Relaxed crystal structures

Au2HfS3 (R-3m), relaxed in r2SCAN+rVV10:
{"group": "R-3m", "cell": {"a": 3.586, "c": 32.514}, "sites": [["Au", "6c", 0, 0, 0.2149], ["Hf", "3a", 0, 0, 0], ["S", "3b", 0, 0, 0.5], ["S", "6c", 0, 0, 0.2878]]}

Au2HfS3 (C2/m), relaxed in r2SCAN+rVV10:
{"group": "C2/m", "cell": {"a": 6.192, "b": 11.988, "c": 7.851, "beta": 109.96}, "sites": [["Au", "2a", 0, 0, 0], ["Au", "2d", 0.5, 0, 0.5], ["Au", "4h", 0, 0.2188, 0.5], ["Hf", "4g", 0, 0.3362, 0], ["S", "4i", 0.4113, 0, 0.1863], ["S", "8j", 0.9101, 0.1915, 0.1962]]}

Au2HfS3 (P-3m1), relaxed in r2SCAN+rVV10:
{"group": "P-3m1", "cell": {"a": 7.302, "c": 11.803}, "sites": [["Hf", "1a", 0, 0, 0], ["Hf", "3e", 0.5, 0, 0], ["S", "2d", "1/3", "2/3", 0.8709], ["S", "6i", 0.8296, 0.1704, 0.8819], ["S", "2d", "1/3", "2/3", 0.4788], ["S", "2c", 0, 0, 0.6778], ["Au", "2d", "1/3", "2/3", 0.6741], ["Au", "6i", 0.8366, 0.1634, 0.5921]]}

Au2HfS3 (P-3m1), relaxed in r2SCAN+rVV10:
{"group": "P-3m1", "cell": {"a": 7.275, "c": 36.297}, "sites": [["Hf", "1a", 0, 0, 0], ["Hf", "3e", 0.5, 0, 0], ["Hf", "2c", 0, 0, 0.8397], ["Hf", "6i", 0.4977, 0.5023, 0.8381], ["S", "2d", "2/3", "1/3", 0.9605], ["S", "6i", 0.1666, 0.8334, 0.9604], ["S", "2d", "1/3", "2/3", 0.8779], ["S", "6i", 0.83, 0.17, 0.8778], ["S", "2d", "2/3", "1/3", 0.796], ["S", "6i", 0.1649, 0.8351, 0.7996], ["S", "2d", "2/3", "1/3", 0.511], ["S", "2c", 0, 0, 0.5596], ["S", "2d", "1/3", "2/3", 0.6148], ["S", "2d", "2/3", "1/3", 0.6672], ["S", "2c", 0, 0, 0.6844], ["S", "2d", "1/3", "2/3", 0.7326], ["Au", "6i", 0.834, 0.166, 0.5347], ["Au", "2d", "1/3", "2/3", 0.552], ["Au", "6i", 0.4992, 0.5008, 0.6417], ["Au", "2c", 0, 0, 0.6219], ["Au", "6i", 0.1702, 0.8298, 0.7057], ["Au", "2d", "2/3", "1/3", 0.7314]]}

Au2HfS3 (P21/m), relaxed in r2SCAN+rVV10:
{"group": "P2_1/m", "cell": {"a": 6.289, "b": 3.598, "c": 68.496, "beta": 89.68}, "sites": [["Au", "2e", 0.1322, 0.25, 0.0113], ["Au", "2e", 0.6193, 0.25, 0.0109], ["Au", "2e", 0.4001, 0.75, 0.0356], ["Au", "2e", 0.8603, 0.75, 0.0323], ["Au", "2e", 0.1166, 0.25, 0.0523], ["Au", "2e", 0.6421, 0.25, 0.0587], ["Au", "2e", 0.2744, 0.25, 0.097], ["Au", "2e", 0.7407, 0.75, 0.0918], ["S", "2e", 0.0869, 0.75, 0.0806], ["S", "2e", 0.4541, 0.75, 0.1127], ["Au", "2e", 0.0903, 0.75, 0.1503], ["Au", "2e", 0.5898, 0.25, 0.1505], ["S", "2e", 0.9123, 0.25, 0.1342], ["S", "2e", 0.2667, 0.25, 0.1664], ["Au", "2e", 0.9199, 0.25, 0.2063], ["Au", "2e", 0.4201, 0.75, 0.2062], ["S", "2e", 0.7422, 0.75, 0.1904], ["S", "2e", 0.0984, 0.75, 0.2221], ["Hf", "2e", 0.7693, 0.75, 0.2852], ["Hf", "2e", 0.2694, 0.25, 0.2849], ["S", "2e", 0.4389, 0.75, 0.2638], ["S", "2e", 0.9365, 0.25, 0.264], ["S", "2e", 0.1016, 0.75, 0.306], ["S", "2e", 0.5994, 0.25, 0.3062], ["Hf", "2e", 0.7614, 0.75, 0.371], ["Hf", "2e", 0.2614, 0.25, 0.371], ["S", "2e", 0.43, 0.75, 0.3499], ["S", "2e", 0.93, 0.25, 0.3499], ["S", "2e", 0.0928, 0.75, 0.3921], ["S", "2e", 0.5929, 0.25, 0.3921], ["Hf", "2e", 0.7538, 0.75, 0.457], ["Hf", "2e", 0.2538, 0.25, 0.457], ["S", "2e", 0.4224, 0.75, 0.4359], ["S", "2e", 0.9224, 0.25, 0.4359], ["S", "2e", 0.0852, 0.75, 0.4781], ["S", "2e", 0.5852, 0.25, 0.4781]]}

Au2HfS3 (P-1), relaxed in r2SCAN+rVV10:
{"group": "P-1", "cell": {"a": 6.267, "b": 3.587, "c": 68.883, "alpha": 88.51, "beta": 90.95, "gamma": 90}, "sites": [["Au", "2i", 0.127, 0.2429, 0.0112], ["Au", "2i", 0.627, 0.2459, 0.0112], ["Au", "2i", 0.3812, 0.7335, 0.0334], ["Au", "2i", 0.8811, 0.7332, 0.0334], ["Au", "2i", 0.1349, 0.2259, 0.0545], ["Au", "2i", 0.6349, 0.2196, 0.0545], ["S", "2i", 0.1582, 0.4492, 0.0885], ["S", "2i", 0.6582, 0.9619, 0.0885], ["Hf", "2i", 0.4935, 0.4447, 0.1103], ["Hf", "2i", 0.9935, 0.9447, 0.1103], ["S", "2i", 0.8303, 0.4336, 0.131], ["S", "2i", 0.3304, 0.9351, 0.131], ["S", "2i", 0.1702, 0.4128, 0.1743], ["S", "2i", 0.6702, 0.9128, 0.1743], ["Hf", "2i", 0.5067, 0.4022, 0.1954], ["Hf", "2i", 0.0067, 0.9023, 0.1954], ["S", "2i", 0.8432, 0.3918, 0.2165], ["S", "2i", 0.3432, 0.8918, 0.2165], ["S", "2i", 0.1823, 0.37, 0.2601], ["S", "2i", 0.6843, 0.8701, 0.2599], ["Hf", "2i", 0.5196, 0.3596, 0.2809], ["Hf", "2i", 0.0196, 0.8594, 0.2812], ["S", "2i", 0.8552, 0.3489, 0.3023], ["S", "2i", 0.3574, 0.8491, 0.302], ["Au", "2i", 0.3878, 0.8205, 0.3596], ["Au", "2i", 0.8874, 0.3205, 0.3597], ["S", "2i", 0.2056, 0.3284, 0.3438], ["S", "2i", 0.569, 0.3125, 0.3756], ["Au", "2i", 0.2336, 0.2921, 0.4159], ["Au", "2i", 0.7336, 0.7921, 0.4159], ["S", "2i", 0.0524, 0.8001, 0.3998], ["S", "2i", 0.4147, 0.784, 0.432], ["Au", "2i", 0.078, 0.7638, 0.472], ["Au", "2i", 0.5779, 0.2638, 0.472], ["S", "2i", 0.8968, 0.2719, 0.4559], ["S", "2i", 0.2591, 0.2558, 0.4881]]}

Au2HfS3 (P-1), relaxed in r2SCAN+rVV10:
{"group": "P-1", "cell": {"a": 10.49, "b": 3.704, "c": 8.996, "alpha": 79.76, "beta": 51.36, "gamma": 85.16}, "sites": [["Hf", "2i", 0.1821, 0.2314, 0.9451], ["S", "2i", 0.8632, 0.1901, 0.2092], ["S", "2i", 0.1654, 0.6285, 0.1691], ["S", "2i", 0.4727, 0.0846, 0.7423], ["Au", "2i", 0.3774, 0.7268, 0.1765], ["Au", "1g", 0, 0.5, 0.5], ["Au", "1h", 0.5, 0.5, 0.5]]}

Au2HfS3 (Pm), relaxed in r2SCAN+rVV10:
{"group": "Pm", "cell": {"a": 6.303, "b": 3.606, "c": 68.085, "beta": 91.66}, "sites": [["Au", "1a", 0, 0, 0], ["Au", "1a", 0.4999, 0, 0], ["Au", "1b", 0.2582, 0.5, 0.022], ["Au", "1b", 0.7563, 0.5, 0.0227], ["Au", "1b", 0.2442, 0.5, 0.9774], ["Au", "1b", 0.7412, 0.5, 0.978], ["Au", "1a", 0.0235, 0, 0.0444], ["Au", "1a", 0.501, 0, 0.0446], ["Au", "1a", -0.0235, 0, 0.9557], ["Au", "1a", 0.4989, 0, 0.9554], ["Au", "1b", 0.2788, 0.5, 0.0689], ["Au", "1b", 0.7206, 0.5, 0.0672], ["Au", "1b", 0.2791, 0.5, 0.9328], ["Au", "1b", 0.7209, 0.5, 0.9311], ["S", "1a", -0.0614, 0, 0.0807], ["S", "1a", 0.0599, 0, 0.9194], ["Au", "1a", 0.5408, 0, 0.1205], ["Au", "1b", 0.0323, 0.5, 0.1211], ["S", "1b", 0.35, 0.5, 0.1051], ["S", "1b", 0.7189, 0.5, 0.1373], ["Au", "1a", 0.4587, 0, 0.8794], ["Au", "1b", 0.9671, 0.5, 0.8789], ["S", "1b", 0.6493, 0.5, 0.8949], ["S", "1b", 0.2805, 0.5, 0.8627], ["Au", "1b", 0.3835, 0.5, 0.1764], ["Au", "1a", -0.117, 0, 0.1763], ["S", "1a", 0.2001, 0, 0.1603], ["S", "1a", 0.5673, 0, 0.1925], ["Au", "1b", 0.6132, 0.5, 0.8231], ["Au", "1a", 1.1134, 0, 0.8233], ["S", "1a", 0.7968, 0, 0.8391], ["S", "1a", 0.4285, 0, 0.8073], ["Au", "1a", 0.2348, 0, 0.2327], ["Au", "1b", 0.7349, 0.5, 0.2326], ["S", "1b", 0.051, 0.5, 0.2168], ["S", "1b", 0.4193, 0.5, 0.2485], ["Hf", "1a", 0.6128, 0, 0.3116], ["Hf", "1b", 0.1127, 0.5, 0.3119], ["S", "1a", 0.2721, 0, 0.2907], ["S", "1b", 0.7744, 0.5, 0.2904], ["S", "1a", -0.0492, 0, 0.333], ["S", "1b", 0.4529, 0.5, 0.3329], ["Hf", "1a", 0.6369, 0, 0.3982], ["Hf", "1b", 0.1369, 0.5, 0.3982], ["S", "1a", 0.2976, 0, 0.377], ["S", "1b", 0.7975, 0.5, 0.377], ["S", "1a", -0.0238, 0, 0.4194], ["S", "1b", 0.4761, 0.5, 0.4194], ["Hf", "1a", 0.6613, 0, 0.4847], ["Hf", "1b", 0.1613, 0.5, 0.4847], ["S", "1a", 0.322, 0, 0.4635], ["S", "1b", 0.822, 0.5, 0.4635], ["S", "1a", 0.0006, 0, 0.5059], ["S", "1b", 0.5006, 0.5, 0.5059], ["Hf", "1a", 0.6857, 0, 0.5711], ["Hf", "1b", 0.1857, 0.5, 0.5711], ["S", "1a", 0.3464, 0, 0.55], ["S", "1b", 0.8464, 0.5, 0.55], ["S", "1a", 0.025, 0, 0.5923], ["S", "1b", 0.525, 0.5, 0.5923], ["Hf", "1a", 0.7102, 0, 0.6576], ["Hf", "1b", 0.2102, 0.5, 0.6576], ["S", "1a", 0.3709, 0, 0.6364], ["S", "1b", 0.8708, 0.5, 0.6364], ["S", "1a", 0.0495, 0, 0.6788], ["S", "1b", 0.5494, 0.5, 0.6788], ["Hf", "1a", 0.7343, 0, 0.7439], ["Hf", "1b", 0.2343, 0.5, 0.7442], ["S", "1a", 0.3942, 0, 0.723], ["S", "1b", 0.8963, 0.5, 0.7228], ["S", "1a", 0.0726, 0, 0.7654], ["S", "1b", 0.5749, 0.5, 0.7651]]}

Au2HfS3 (P1), relaxed in r2SCAN+rVV10:
{"group": "P1", "cell": {"a": 6.276, "b": 3.594, "c": 68.142, "alpha": 90.71, "beta": 91.5, "gamma": 90}, "sites": [["Au", "1a", 0.865, 0.747, 0.9887], ["Au", "1a", 0.3719, 0.7467, 0.9895], ["Au", "1a", 0.5933, 0.2408, 0.9657], ["Au", "1a", 0.1299, 0.2414, 0.9668], ["Au", "1a", 0.8564, 0.7358, 0.9473], ["Au", "1a", 0.3562, 0.7344, 0.9415], ["Au", "1a", 0.1253, 0.2511, 0.0114], ["Au", "1a", 0.6243, 0.2538, 0.0118], ["Au", "1a", 0.3798, 0.7585, 0.0346], ["Au", "1a", 0.8822, 0.7579, 0.0334], ["Au", "1a", 0.1312, 0.2662, 0.0555], ["Au", "1a", 0.6422, 0.26, 0.0553], ["Hf", "1a", 0.4995, 0.535, 0.1118], ["Hf", "1a", 0.9993, 0.0351, 0.1117], ["S", "1a", 0.1629, 0.524, 0.0898], ["S", "1a", 0.6615, 0.0367, 0.0898], ["S", "1a", 0.8399, 0.5396, 0.1327], ["S", "1a", 0.3389, 0.0414, 0.1327], ["Hf", "1a", 0.5231, 0.5557, 0.1977], ["Hf", "1a", 0.0231, 0.0557, 0.1978], ["S", "1a", 0.1843, 0.5507, 0.1765], ["S", "1a", 0.6843, 0.0507, 0.1765], ["S", "1a", 0.8618, 0.5607, 0.219], ["S", "1a", 0.3618, 0.0607, 0.219], ["Hf", "1a", 0.5454, 0.5761, 0.2843], ["Hf", "1a", 0.0454, 0.0761, 0.2843], ["S", "1a", 0.2066, 0.5711, 0.263], ["S", "1a", 0.7066, 0.0711, 0.263], ["S", "1a", 0.8842, 0.5811, 0.3055], ["S", "1a", 0.3842, 0.0811, 0.3055], ["Hf", "1a", 0.5678, 0.5966, 0.3708], ["Hf", "1a", 0.0678, 0.0966, 0.3708], ["S", "1a", 0.2291, 0.5916, 0.3495], ["S", "1a", 0.7291, 0.0916, 0.3495], ["S", "1a", 0.9066, 0.6016, 0.3921], ["S", "1a", 0.4066, 0.1016, 0.3921], ["Hf", "1a", 0.5903, 0.617, 0.4574], ["Hf", "1a", 0.0903, 0.117, 0.4574], ["S", "1a", 0.2515, 0.612, 0.4361], ["S", "1a", 0.7515, 0.112, 0.4361], ["S", "1a", 0.9291, 0.622, 0.4786], ["S", "1a", 0.429, 0.122, 0.4786], ["Hf", "1a", 0.6125, 0.6373, 0.5438], ["Hf", "1a", 0.1125, 0.1374, 0.544], ["S", "1a", 0.2729, 0.6324, 0.5227], ["S", "1a", 0.775, 0.1324, 0.5226], ["S", "1a", 0.9503, 0.6424, 0.5653], ["S", "1a", 0.4526, 0.1423, 0.565], ["Au", "1a", 0.4892, 0.155, 0.6232], ["Au", "1a", 0.9889, 0.655, 0.6233], ["S", "1a", 0.3054, 0.6513, 0.6072], ["S", "1a", 0.6722, 0.6588, 0.6392], ["Au", "1a", 0.341, 0.6682, 0.68], ["Au", "1a", 0.841, 0.1682, 0.68], ["S", "1a", 0.158, 0.1644, 0.6638], ["S", "1a", 0.5238, 0.172, 0.6962], ["Au", "1a", 0.1911, 0.1814, 0.7365], ["Au", "1a", 0.6912, 0.6814, 0.7365], ["S", "1a", 1.0083, 0.6776, 0.7203], ["S", "1a", 0.374, 0.6852, 0.7527], ["Au", "1a", 0.0405, 0.6945, 0.7929], ["Au", "1a", 0.5406, 0.1945, 0.7929], ["S", "1a", 0.8576, 0.1907, 0.7767], ["S", "1a", 0.2234, 0.1983, 0.8092], ["Au", "1a", 0.8867, 0.2078, 0.849], ["Au", "1a", 0.3874, 0.7077, 0.8488], ["S", "1a", 0.7048, 0.704, 0.8326], ["S", "1a", 0.0702, 0.7116, 0.8652], ["Au", "1a", 0.7203, 0.7214, 0.9025], ["Au", "1a", 0.2557, 0.2229, 0.9081], ["S", "1a", 0.9126, 0.2249, 0.9192], ["S", "1a", 0.5337, 0.218, 0.8867]]}

Au2HfS3 (C2/m), relaxed in r2SCAN+rVV10:
{"group": "C2/m", "cell": {"a": 12.554, "b": 7.264, "c": 24.81, "beta": 101.2}, "sites": [["Au", "4g", 0, 0.2524, 0], ["Au", "4i", 0.1259, 0, 0.1711], ["Au", "4i", 0.1409, 0, 0.954], ["Au", "4i", 0.43, 0, 0.0756], ["Au", "8j", 0.1303, 0.2565, 0.8287], ["Au", "8j", 0.1752, 0.2544, 0.0831], ["Hf", "4i", 0.2033, 0, 0.3789], ["Hf", "4i", 0.2961, 0, 0.6198], ["Hf", "8j", 0.0467, 0.2499, 0.6212], ["S", "4i", 0.0137, 0, 0.3189], ["S", "4i", 0.0578, 0, 0.8623], ["S", "4i", 0.1061, 0, 0.5616], ["S", "4i", 0.2413, 0, 0.0422], ["S", "4i", 0.3045, 0, 0.2137], ["S", "4i", 0.3942, 0, 0.8753], ["S", "4i", 0.3928, 0, 0.4378], ["S", "4i", 0.4848, 0, 0.6797], ["S", "8j", 0.1424, 0.2485, 0.4384], ["S", "8j", 0.2364, 0.2483, 0.6796]]}
